Relaxed structures from a DFT study of the reaction SiH3Cl(g) → SiH2Cl* + H* (dissociative adsorption) at facing atoms of two dimer rows (bare Si and bare Si) on clean Si(001)-2×1

They can include metastable forms, forms that only their symmetry keeps from distorting, and reference structures, such as a clean host or a free molecule. Many lattices were held, and may come from another functional. Learned potentials proposed many of the starting structures, and made any amorphous part.

A slab (1 Cl, 35 H and 113 Si atoms), relaxed in r2SCAN+rVV10 with the first 64 atoms held:
149
Lattice="15.3748 0 0 0 15.3748 0 0 0 25" pbc="T T F"
H 1.922 0.789 6
H 5.766 0.789 6
H 9.609 0.789 6
H 13.453 0.789 6
H 1.922 3.055 6
H 5.766 3.055 6
H 9.609 3.055 6
H 13.453 3.055 6
H 1.922 4.633 6
H 5.766 4.633 6
H 9.609 4.633 6
H 13.453 4.633 6
H 1.922 6.899 6
H 5.766 6.899 6
H 9.609 6.899 6
H 13.453 6.899 6
H 1.922 8.476 6
H 5.766 8.476 6
H 9.609 8.476 6
H 13.453 8.476 6
H 1.922 10.742 6
H 5.766 10.742 6
H 9.609 10.742 6
H 13.453 10.742 6
H 1.922 12.32 6
H 5.766 12.32 6
H 9.609 12.32 6
H 13.453 12.32 6
H 1.922 14.586 6
H 5.766 14.586 6
H 9.609 14.586 6
H 13.453 14.586 6
Si 1.922 1.922 6.968
Si 5.766 1.922 6.968
Si 9.609 1.922 6.968
Si 13.453 1.922 6.968
Si 1.922 5.766 6.968
Si 5.766 5.766 6.968
Si 9.609 5.766 6.968
Si 13.453 5.766 6.968
Si 1.922 9.609 6.968
Si 5.766 9.609 6.968
Si 9.609 9.609 6.968
Si 13.453 9.609 6.968
Si 1.922 13.453 6.968
Si 5.766 13.453 6.968
Si 9.609 13.453 6.968
Si 13.453 13.453 6.968
Si 0 1.922 8.327
Si 3.844 1.922 8.327
Si 7.687 1.922 8.327
Si 11.531 1.922 8.327
Si 0 5.766 8.327
Si 3.844 5.766 8.327
Si 7.687 5.766 8.327
Si 11.531 5.766 8.327
Si 0 9.609 8.327
Si 3.844 9.609 8.327
Si 7.687 9.609 8.327
Si 11.531 9.609 8.327
Si 0 13.453 8.327
Si 3.844 13.453 8.327
Si 7.687 13.453 8.327
Si 11.531 13.453 8.327
Si 3.859 0 9.683
Si 7.622 0 9.681
Si 11.549 0 9.686
Si 15.315 0 9.683
Si 3.903 3.844 9.683
Si 7.668 3.844 9.686
Si 11.597 3.844 9.681
Si 15.359 3.842 9.682
Si 3.857 7.687 9.682
Si 7.622 7.687 9.679
Si 11.551 7.687 9.683
Si 15.31 7.688 9.677
Si 3.904 11.53 9.682
Si 7.669 11.53 9.686
Si 11.597 11.531 9.681
Si 15.36 11.533 9.682
Si 1.895 -0.001 10.943
Si 9.577 -0.001 10.937
Si 1.948 3.843 10.941
Si 9.641 3.841 10.938
Si 1.888 7.688 10.933
Si 9.578 7.687 10.932
Si 1.949 11.531 10.942
Si 9.642 11.532 10.939
Si 5.735 0 11.14
Si 13.428 0 11.141
Si 5.79 3.845 11.141
Si 13.484 3.842 11.137
Si 5.736 7.687 11.135
Si 13.427 7.687 11.137
Si 5.79 11.53 11.141
Si 13.485 11.533 11.137
Si 1.925 1.922 12.267
Si 9.61 1.921 12.265
Si 1.915 5.766 12.255
Si 9.612 5.768 12.259
Si 1.918 9.608 12.256
Si 9.612 9.606 12.261
Si 1.926 13.452 12.268
Si 9.61 13.453 12.265
Si 5.76 1.922 12.549
Si 13.461 1.922 12.548
Si 5.758 5.77 12.547
Si 13.469 5.764 12.54
Si 5.759 9.605 12.547
Si 13.469 9.611 12.54
Si 5.76 13.452 12.548
Si 13.462 13.453 12.548
Si 0.114 1.822 13.803
Si 7.789 1.814 13.798
Si 3.737 2.033 13.806
Si 11.43 2.026 13.796
Si 3.711 5.676 13.771
Si 11.44 5.658 13.786
Si 0.113 5.887 13.802
Si 7.795 5.871 13.791
Si 0.114 9.488 13.8
Si 7.794 9.5 13.793
Si 3.714 9.7 13.774
Si 11.44 9.72 13.787
Si 3.738 13.343 13.807
Si 11.431 13.351 13.795
Si 0.113 13.553 13.803
Si 7.789 13.557 13.797
Si 2.857 0.001 14.54
Si 10.542 0.001 14.534
Si 8.678 3.842 14.526
Si 0.995 3.858 14.524
Si 10.58 7.689 14.524
Si 0.995 11.517 14.525
Si 8.676 11.529 14.527
Si 2.896 7.688 14.684
Si 10.903 3.846 15.243
Si 3.217 3.865 15.24
Si 8.353 7.686 15.24
Si 3.217 11.511 15.244
Si 10.902 11.531 15.243
Si 0.633 0 15.25
Si 0.584 7.688 15.31
Si 8.315 15.373 15.253
H 5.617 6.459 16.111
H 5.591 8.966 16.208
H 3.549 7.685 16.357
Si 5.072 7.685 16.713
Cl 5.107 7.607 18.738

A slab (1 Cl, 35 H and 113 Si atoms), relaxed in r2SCAN+rVV10 with the first 64 atoms held:
149
Lattice="15.3748 0 0 0 15.3748 0 0 0 25" pbc="T T F"
H 1.922 0.789 6
H 5.766 0.789 6
H 9.609 0.789 6
H 13.453 0.789 6
H 1.922 3.055 6
H 5.766 3.055 6
H 9.609 3.055 6
H 13.453 3.055 6
H 1.922 4.633 6
H 5.766 4.633 6
H 9.609 4.633 6
H 13.453 4.633 6
H 1.922 6.899 6
H 5.766 6.899 6
H 9.609 6.899 6
H 13.453 6.899 6
H 1.922 8.476 6
H 5.766 8.476 6
H 9.609 8.476 6
H 13.453 8.476 6
H 1.922 10.742 6
H 5.766 10.742 6
H 9.609 10.742 6
H 13.453 10.742 6
H 1.922 12.32 6
H 5.766 12.32 6
H 9.609 12.32 6
H 13.453 12.32 6
H 1.922 14.586 6
H 5.766 14.586 6
H 9.609 14.586 6
H 13.453 14.586 6
Si 1.922 1.922 6.968
Si 5.766 1.922 6.968
Si 9.609 1.922 6.968
Si 13.453 1.922 6.968
Si 1.922 5.766 6.968
Si 5.766 5.766 6.968
Si 9.609 5.766 6.968
Si 13.453 5.766 6.968
Si 1.922 9.609 6.968
Si 5.766 9.609 6.968
Si 9.609 9.609 6.968
Si 13.453 9.609 6.968
Si 1.922 13.453 6.968
Si 5.766 13.453 6.968
Si 9.609 13.453 6.968
Si 13.453 13.453 6.968
Si 0 1.922 8.327
Si 3.844 1.922 8.327
Si 7.687 1.922 8.327
Si 11.531 1.922 8.327
Si 0 5.766 8.327
Si 3.844 5.766 8.327
Si 7.687 5.766 8.327
Si 11.531 5.766 8.327
Si 0 9.609 8.327
Si 3.844 9.609 8.327
Si 7.687 9.609 8.327
Si 11.531 9.609 8.327
Si 0 13.453 8.327
Si 3.844 13.453 8.327
Si 7.687 13.453 8.327
Si 11.531 13.453 8.327
Si 3.861 0 9.678
Si 7.622 0 9.681
Si 11.552 0 9.69
Si 15.316 0 9.68
Si 3.89 3.842 9.677
Si 7.661 3.845 9.687
Si 11.6 3.845 9.684
Si 15.367 3.841 9.681
Si 3.847 7.687 9.683
Si 7.617 7.687 9.678
Si 11.565 7.687 9.681
Si 15.321 7.687 9.679
Si 3.89 11.533 9.677
Si 7.661 11.529 9.687
Si 11.599 11.53 9.685
Si 15.368 11.534 9.681
Si 1.898 0 10.933
Si 9.575 0 10.941
Si 9.638 3.839 10.939
Si 9.585 7.687 10.917
Si 9.638 11.535 10.94
Si 1.947 3.855 10.954
Si 1.887 7.687 10.952
Si 1.947 11.521 10.955
Si 5.737 -0.001 11.136
Si 13.431 -0.001 11.144
Si 5.774 3.837 11.13
Si 13.492 3.838 11.133
Si 5.73 7.687 11.131
Si 13.439 7.687 11.141
Si 5.774 11.537 11.129
Si 13.492 11.537 11.133
Si 9.623 5.775 12.249
Si 9.624 9.599 12.249
Si 1.924 1.917 12.255
Si 9.61 1.922 12.277
Si 1.93 5.768 12.277
Si 1.931 9.607 12.277
Si 1.924 13.458 12.256
Si 9.61 13.453 12.278
Si 5.747 1.919 12.545
Si 5.683 5.758 12.528
Si 13.504 5.755 12.536
Si 5.683 9.617 12.528
Si 13.504 9.619 12.537
Si 5.747 13.455 12.544
Si 13.479 1.922 12.551
Si 13.479 13.452 12.551
Si 11.455 5.628 13.749
Si 7.737 5.75 13.713
Si 7.738 9.624 13.712
Si 11.455 9.746 13.749
Si 0.131 1.819 13.802
Si 7.774 1.8 13.801
Si 3.727 2.026 13.801
Si 11.443 2.021 13.797
Si 3.685 5.738 13.817
Si 0.13 5.895 13.823
Si 0.13 9.478 13.823
Si 3.685 9.637 13.817
Si 3.728 13.349 13.802
Si 11.443 13.354 13.798
Si 0.13 13.554 13.803
Si 7.773 13.574 13.802
Si 2.847 0 14.54
Si 10.552 0 14.545
Si 8.707 3.794 14.532
Si 1.006 3.861 14.525
Si 1.006 11.512 14.526
Si 8.706 11.58 14.532
Si 10.796 7.687 14.625
Si 8.423 7.687 14.844
Si 3.073 7.688 15.004
Si 10.926 3.848 15.245
Si 3.227 3.863 15.216
Si 3.227 11.512 15.217
Si 10.925 11.526 15.245
Si 0.623 -0.001 15.263
Si 8.32 0 15.257
Si 0.643 7.687 15.312
H 3.734 7.687 16.346
Cl 10.897 7.688 17.112
Si 8.735 7.685 17.151
H 8.404 6.465 17.919
H 8.402 8.902 17.924

A slab (1 Cl, 35 H and 113 Si atoms), relaxed in r2SCAN+rVV10 with the first 64 atoms held:
149
Lattice="15.3748 0 0 0 15.3748 0 0 0 25" pbc="T T F"
H 1.922 0.789 6
H 5.766 0.789 6
H 9.609 0.789 6
H 13.453 0.789 6
H 1.922 3.055 6
H 5.766 3.055 6
H 9.609 3.055 6
H 13.453 3.055 6
H 1.922 4.633 6
H 5.766 4.633 6
H 9.609 4.633 6
H 13.453 4.633 6
H 1.922 6.899 6
H 5.766 6.899 6
H 9.609 6.899 6
H 13.453 6.899 6
H 1.922 8.476 6
H 5.766 8.476 6
H 9.609 8.476 6
H 13.453 8.476 6
H 1.922 10.742 6
H 5.766 10.742 6
H 9.609 10.742 6
H 13.453 10.742 6
H 1.922 12.32 6
H 5.766 12.32 6
H 9.609 12.32 6
H 13.453 12.32 6
H 1.922 14.586 6
H 5.766 14.586 6
H 9.609 14.586 6
H 13.453 14.586 6
Si 1.922 1.922 6.968
Si 5.766 1.922 6.968
Si 9.609 1.922 6.968
Si 13.453 1.922 6.968
Si 1.922 5.766 6.968
Si 5.766 5.766 6.968
Si 9.609 5.766 6.968
Si 13.453 5.766 6.968
Si 1.922 9.609 6.968
Si 5.766 9.609 6.968
Si 9.609 9.609 6.968
Si 13.453 9.609 6.968
Si 1.922 13.453 6.968
Si 5.766 13.453 6.968
Si 9.609 13.453 6.968
Si 13.453 13.453 6.968
Si 0 1.922 8.327
Si 3.844 1.922 8.327
Si 7.687 1.922 8.327
Si 11.531 1.922 8.327
Si 0 5.766 8.327
Si 3.844 5.766 8.327
Si 7.687 5.766 8.327
Si 11.531 5.766 8.327
Si 0 9.609 8.327
Si 3.844 9.609 8.327
Si 7.687 9.609 8.327
Si 11.531 9.609 8.327
Si 0 13.453 8.327
Si 3.844 13.453 8.327
Si 7.687 13.453 8.327
Si 11.531 13.453 8.327
Si 3.863 0 9.688
Si 7.625 0 9.682
Si 11.546 0 9.684
Si 15.313 0 9.678
Si 3.903 3.842 9.678
Si 7.671 3.84 9.682
Si 11.591 3.843 9.684
Si 15.353 3.845 9.687
Si 3.86 7.687 9.684
Si 7.638 7.687 9.678
Si 11.562 7.688 9.677
Si 15.312 7.687 9.679
Si 3.901 11.533 9.679
Si 7.669 11.534 9.683
Si 11.585 11.53 9.688
Si 15.347 11.531 9.685
Si 1.892 0.003 10.937
Si 1.952 3.847 10.938
Si 9.634 3.833 10.944
Si 1.89 7.689 10.939
Si 9.598 7.688 10.929
Si 1.945 11.536 10.931
Si 9.577 15.373 10.94
Si 9.626 11.535 10.952
Si 5.743 -0.001 11.146
Si 13.427 0 11.134
Si 5.791 3.831 11.131
Si 13.477 3.852 11.148
Si 5.749 7.688 11.127
Si 13.435 7.687 11.141
Si 5.79 11.541 11.133
Si 13.472 11.522 11.148
Si 9.684 5.765 12.243
Si 1.928 1.926 12.263
Si 9.615 1.913 12.273
Si 1.926 5.768 12.268
Si 1.916 9.618 12.256
Si 9.667 9.602 12.262
Si 1.924 13.455 12.261
Si 9.611 13.459 12.275
Si 13.461 1.92 12.541
Si 5.753 5.761 12.523
Si 5.748 9.612 12.527
Si 13.458 13.455 12.54
Si 5.773 1.921 12.559
Si 13.441 5.773 12.559
Si 13.435 9.6 12.56
Si 5.772 13.452 12.559
Si 7.808 5.757 13.724
Si 0.112 1.818 13.795
Si 7.803 1.799 13.818
Si 3.74 2.03 13.803
Si 11.441 2.017 13.799
Si 3.743 5.66 13.804
Si 11.415 5.788 13.817
Si 0.104 5.877 13.799
Si 0.1 9.5 13.793
Si 7.787 9.608 13.758
Si 11.409 9.584 13.823
Si 3.727 9.724 13.785
Si 3.736 13.35 13.799
Si 11.438 13.356 13.799
Si 0.107 13.561 13.793
Si 7.8 13.572 13.82
Si 2.843 0.002 14.532
Si 10.555 0 14.547
Si 8.769 3.792 14.52
Si 0.988 3.85 14.533
Si 2.862 7.694 14.528
Si 0.981 11.528 14.526
Si 8.758 11.577 14.531
Si 8.817 7.68 14.606
Si 10.971 3.88 15.191
Si 11.056 7.683 15.231
Si 3.208 11.533 15.249
Si 10.963 11.495 15.191
Si 0.62 0.001 15.256
Si 8.328 -0.001 15.28
Si 3.216 3.845 15.261
Si 0.64 7.691 15.253
H 7.926 7.648 16.44
H 5.989 6.175 16.479
Cl 5.442 8.968 17.015
Si 6.632 7.317 17.16
H 6.955 7.043 18.573

A slab (1 Cl, 35 H and 113 Si atoms), relaxed in r2SCAN+rVV10 with the first 64 atoms held:
149
Lattice="15.3748 0 0 0 15.3748 0 0 0 25" pbc="T T F"
H 1.922 0.789 6
H 5.766 0.789 6
H 9.609 0.789 6
H 13.453 0.789 6
H 1.922 3.055 6
H 5.766 3.055 6
H 9.609 3.055 6
H 13.453 3.055 6
H 1.922 4.633 6
H 5.766 4.633 6
H 9.609 4.633 6
H 13.453 4.633 6
H 1.922 6.899 6
H 5.766 6.899 6
H 9.609 6.899 6
H 13.453 6.899 6
H 1.922 8.476 6
H 5.766 8.476 6
H 9.609 8.476 6
H 13.453 8.476 6
H 1.922 10.742 6
H 5.766 10.742 6
H 9.609 10.742 6
H 13.453 10.742 6
H 1.922 12.32 6
H 5.766 12.32 6
H 9.609 12.32 6
H 13.453 12.32 6
H 1.922 14.586 6
H 5.766 14.586 6
H 9.609 14.586 6
H 13.453 14.586 6
Si 1.922 1.922 6.968
Si 5.766 1.922 6.968
Si 9.609 1.922 6.968
Si 13.453 1.922 6.968
Si 1.922 5.766 6.968
Si 5.766 5.766 6.968
Si 9.609 5.766 6.968
Si 13.453 5.766 6.968
Si 1.922 9.609 6.968
Si 5.766 9.609 6.968
Si 9.609 9.609 6.968
Si 13.453 9.609 6.968
Si 1.922 13.453 6.968
Si 5.766 13.453 6.968
Si 9.609 13.453 6.968
Si 13.453 13.453 6.968
Si 0 1.922 8.327
Si 3.844 1.922 8.327
Si 7.687 1.922 8.327
Si 11.531 1.922 8.327
Si 0 5.766 8.327
Si 3.844 5.766 8.327
Si 7.687 5.766 8.327
Si 11.531 5.766 8.327
Si 0 9.609 8.327
Si 3.844 9.609 8.327
Si 7.687 9.609 8.327
Si 11.531 9.609 8.327
Si 0 13.453 8.327
Si 3.844 13.453 8.327
Si 7.687 13.453 8.327
Si 11.531 13.453 8.327
Si 3.86 0 9.683
Si 7.622 0 9.681
Si 11.547 -0.001 9.683
Si 15.312 0 9.68
Si 3.904 3.844 9.682
Si 7.67 3.843 9.685
Si 11.597 3.844 9.68
Si 15.359 3.844 9.684
Si 3.858 7.687 9.683
Si 7.621 7.687 9.679
Si 11.548 7.688 9.683
Si 15.31 7.687 9.679
Si 3.905 11.531 9.682
Si 7.671 11.531 9.686
Si 11.597 11.531 9.681
Si 15.359 11.532 9.683
Si 1.892 0 10.937
Si 9.577 -0.001 10.936
Si 1.951 3.849 10.943
Si 9.642 3.843 10.936
Si 1.888 7.689 10.935
Si 9.577 7.688 10.933
Si 1.95 11.531 10.941
Si 9.643 11.532 10.938
Si 5.792 3.842 11.139
Si 13.483 3.845 11.139
Si 5.736 7.687 11.139
Si 13.425 7.687 11.138
Si 5.792 11.531 11.14
Si 13.483 11.528 11.14
Si 5.736 15.373 11.14
Si 13.424 15.372 11.136
Si 1.922 1.922 12.261
Si 9.61 1.921 12.261
Si 1.92 5.771 12.265
Si 9.613 5.767 12.26
Si 1.92 9.609 12.259
Si 9.61 9.608 12.261
Si 1.924 13.456 12.264
Si 9.611 13.454 12.264
Si 5.764 1.92 12.548
Si 13.454 1.92 12.542
Si 5.763 5.764 12.546
Si 13.462 5.768 12.547
Si 5.76 9.608 12.547
Si 13.464 9.606 12.549
Si 5.764 13.452 12.55
Si 13.457 13.451 12.545
Si 0.104 1.811 13.792
Si 7.794 1.817 13.797
Si 3.735 2.018 13.797
Si 11.428 2.028 13.794
Si 3.726 5.667 13.783
Si 11.431 5.664 13.794
Si 0.111 5.888 13.805
Si 7.794 5.874 13.791
Si 0.115 9.482 13.805
Si 7.791 9.509 13.792
Si 3.72 9.697 13.775
Si 11.431 9.717 13.794
Si 3.738 13.341 13.804
Si 11.43 13.348 13.797
Si 0.11 13.551 13.797
Si 7.794 13.561 13.799
Si 10.545 0 14.533
Si 0.974 3.848 14.512
Si 8.681 3.847 14.522
Si 10.548 7.692 14.531
Si 0.992 11.516 14.52
Si 8.682 11.534 14.528
Si 2.845 15.367 14.535
Si 2.924 7.681 14.674
Si 3.193 3.844 15.227
Si 10.905 3.847 15.247
Si 8.316 7.693 15.245
Si 3.212 11.512 15.239
Si 8.32 0.002 15.255
Si 0.618 7.684 15.305
Si 10.906 11.532 15.252
Si 0.62 15.371 15.251
H 5.817 5.636 16.224
Cl 4.111 7.856 17.003
Si 5.311 6.194 17.491
H 4.446 5.261 18.231
H 6.385 6.756 18.331

A slab (1 Cl, 35 H and 113 Si atoms), relaxed in r2SCAN+rVV10 with the first 64 atoms held:
149
Lattice="15.3748 0 0 0 15.3748 0 0 0 25" pbc="T T F"
H 1.922 0.789 6
H 5.766 0.789 6
H 9.609 0.789 6
H 13.453 0.789 6
H 1.922 3.055 6
H 5.766 3.055 6
H 9.609 3.055 6
H 13.453 3.055 6
H 1.922 4.633 6
H 5.766 4.633 6
H 9.609 4.633 6
H 13.453 4.633 6
H 1.922 6.899 6
H 5.766 6.899 6
H 9.609 6.899 6
H 13.453 6.899 6
H 1.922 8.476 6
H 5.766 8.476 6
H 9.609 8.476 6
H 13.453 8.476 6
H 1.922 10.742 6
H 5.766 10.742 6
H 9.609 10.742 6
H 13.453 10.742 6
H 1.922 12.32 6
H 5.766 12.32 6
H 9.609 12.32 6
H 13.453 12.32 6
H 1.922 14.586 6
H 5.766 14.586 6
H 9.609 14.586 6
H 13.453 14.586 6
Si 1.922 1.922 6.968
Si 5.766 1.922 6.968
Si 9.609 1.922 6.968
Si 13.453 1.922 6.968
Si 1.922 5.766 6.968
Si 5.766 5.766 6.968
Si 9.609 5.766 6.968
Si 13.453 5.766 6.968
Si 1.922 9.609 6.968
Si 5.766 9.609 6.968
Si 9.609 9.609 6.968
Si 13.453 9.609 6.968
Si 1.922 13.453 6.968
Si 5.766 13.453 6.968
Si 9.609 13.453 6.968
Si 13.453 13.453 6.968
Si 0 1.922 8.327
Si 3.844 1.922 8.327
Si 7.687 1.922 8.327
Si 11.531 1.922 8.327
Si 0 5.766 8.327
Si 3.844 5.766 8.327
Si 7.687 5.766 8.327
Si 11.531 5.766 8.327
Si 0 9.609 8.327
Si 3.844 9.609 8.327
Si 7.687 9.609 8.327
Si 11.531 9.609 8.327
Si 0 13.453 8.327
Si 3.844 13.453 8.327
Si 7.687 13.453 8.327
Si 11.531 13.453 8.327
Si 3.86 0 9.684
Si 7.621 0 9.681
Si 11.547 0 9.684
Si 15.312 -0.001 9.681
Si 3.905 3.845 9.685
Si 7.669 3.845 9.688
Si 11.593 3.844 9.681
Si 15.359 3.841 9.681
Si 3.86 7.687 9.683
Si 7.623 7.687 9.68
Si 11.548 7.687 9.683
Si 15.309 7.687 9.676
Si 3.906 11.53 9.683
Si 7.67 11.531 9.687
Si 11.596 11.532 9.68
Si 15.36 11.534 9.681
Si 1.892 -0.001 10.939
Si 9.576 0.001 10.936
Si 1.948 3.841 10.942
Si 9.639 3.847 10.942
Si 1.888 7.684 10.929
Si 9.577 7.686 10.935
Si 1.95 11.532 10.94
Si 9.642 11.532 10.939
Si 5.736 0.001 11.141
Si 13.425 -0.001 11.137
Si 5.791 3.846 11.146
Si 13.483 3.84 11.133
Si 5.738 7.686 11.139
Si 13.426 7.686 11.135
Si 5.792 11.53 11.145
Si 13.485 11.534 11.133
Si 1.914 9.607 12.25
Si 1.92 1.917 12.266
Si 9.608 1.923 12.263
Si 1.915 5.764 12.254
Si 9.61 5.772 12.271
Si 9.615 9.606 12.261
Si 1.925 13.454 12.266
Si 9.611 13.454 12.265
Si 13.455 1.92 12.544
Si 13.466 5.76 12.535
Si 13.469 9.614 12.535
Si 13.459 13.453 12.545
Si 5.763 1.922 12.552
Si 5.761 5.771 12.557
Si 5.763 9.604 12.55
Si 5.765 13.455 12.551
Si 0.105 1.813 13.798
Si 7.794 1.818 13.801
Si 3.734 2.025 13.803
Si 11.427 2.026 13.793
Si 3.708 5.671 13.774
Si 11.445 5.651 13.789
Si 0.109 5.881 13.794
Si 7.795 5.878 13.811
Si 0.112 9.489 13.795
Si 7.802 9.507 13.796
Si 3.709 9.697 13.766
Si 11.445 9.724 13.782
Si 3.739 13.347 13.805
Si 11.431 13.35 13.796
Si 0.11 13.554 13.799
Si 7.794 13.565 13.801
Si 2.846 -0.001 14.54
Si 10.545 0 14.533
Si 0.984 3.848 14.517
Si 8.68 3.847 14.535
Si 10.596 7.688 14.513
Si 0.991 11.519 14.521
Si 8.684 11.538 14.525
Si 2.869 7.685 14.67
Si 10.908 3.843 15.249
Si 3.201 3.853 15.232
Si 8.379 7.698 15.25
Si 3.213 11.513 15.234
Si 10.909 11.531 15.247
Si 8.32 0.004 15.259
Si 0.564 7.684 15.304
H 5.709 7.756 15.329
Si 0.62 15.372 15.253
H 3.514 7.705 16.361
Si 5.047 7.774 16.638
H 5.247 9.007 17.42
Cl 5.451 6.103 17.708
